Relaxed surfaces of MgB2N2 (R-3m)

Miller indices refer to the conventional cell with roughly a = 2.7 Å, c = 16.6 Å. A slab's termination, or an adsorbate's site, needn't be the most stable one. Unless it was free, the lattice is the bulk crystal's, which may come from another functional.

A (10-17) slab (28 B, 14 Mg and 28 N atoms), relaxed in r2SCAN+rVV10:
70
Lattice="5.3078 0 0 -1.327 7.9696 0 0 0 26.2211" pbc="T T F"
Mg 3.82 7.194 6.434
Mg 1.334 1.391 7.331
B 1.333 5.373 7.82
B 4.003 3.626 7.855
B 1.326 3.682 7.919
B 3.997 5.297 7.938
N -0.009 6.096 7.942
N 2.679 6.071 7.889
N 0.016 2.901 8.046
N 2.664 2.896 8.014
Mg 4.002 1.254 8.56
B 0.005 7.264 8.905
B 2.655 6.908 9.226
N 1.307 7.823 9.328
N -1.294 7.807 9.358
N 4.005 4.772 10.249
Mg 0.03 3.016 10.287
Mg 2.637 3.075 10.267
N 1.296 4.764 10.258
B 2.65 5.688 10.442
B -0.003 5.418 10.599
B 0.032 0.562 10.804
B 2.63 0.571 10.793
N 3.98 1.513 10.889
N 1.334 1.499 10.988
N -0.002 6.318 11.808
N 2.656 6.293 11.897
B 1.345 7.268 12.007
B 3.964 7.272 12.015
Mg 1.354 4.538 12.294
Mg 3.956 4.543 12.309
B 1.328 2.044 12.521
B 3.983 2.06 12.486
N -0.006 3.009 12.67
N 2.661 3 12.673
N 1.32 7.826 13.548
N 3.987 7.817 13.551
B 1.325 0.797 13.735
B 3.98 0.812 13.7
Mg 0.024 6.283 13.912
Mg 2.627 6.288 13.927
B 0.017 3.554 14.206
B 2.636 3.559 14.214
N 1.325 4.533 14.324
N 3.982 4.508 14.413
N 3.974 1.358 15.233
N 1.328 1.344 15.332
B -0.032 2.294 15.417
B 2.678 2.286 15.428
B 3.984 5.408 15.623
B 1.331 5.138 15.779
Mg 3.951 7.81 15.934
N -0.024 6.054 15.972
N 2.684 6.062 15.963
Mg 1.344 7.751 15.954
N -0.033 3.019 16.863
N 2.674 3.003 16.894
B 1.326 3.919 16.995
B 3.976 3.562 17.316
Mg 1.306 1.602 17.661
N 1.317 7.93 18.207
N 3.965 7.925 18.175
N 3.99 4.731 18.279
N 1.302 4.755 18.332
B -0.016 5.529 18.283
B 2.655 7.144 18.302
B 2.648 5.453 18.401
B -0.022 7.2 18.366
Mg 3.974 1.465 18.89
Mg 0.161 3.632 19.787
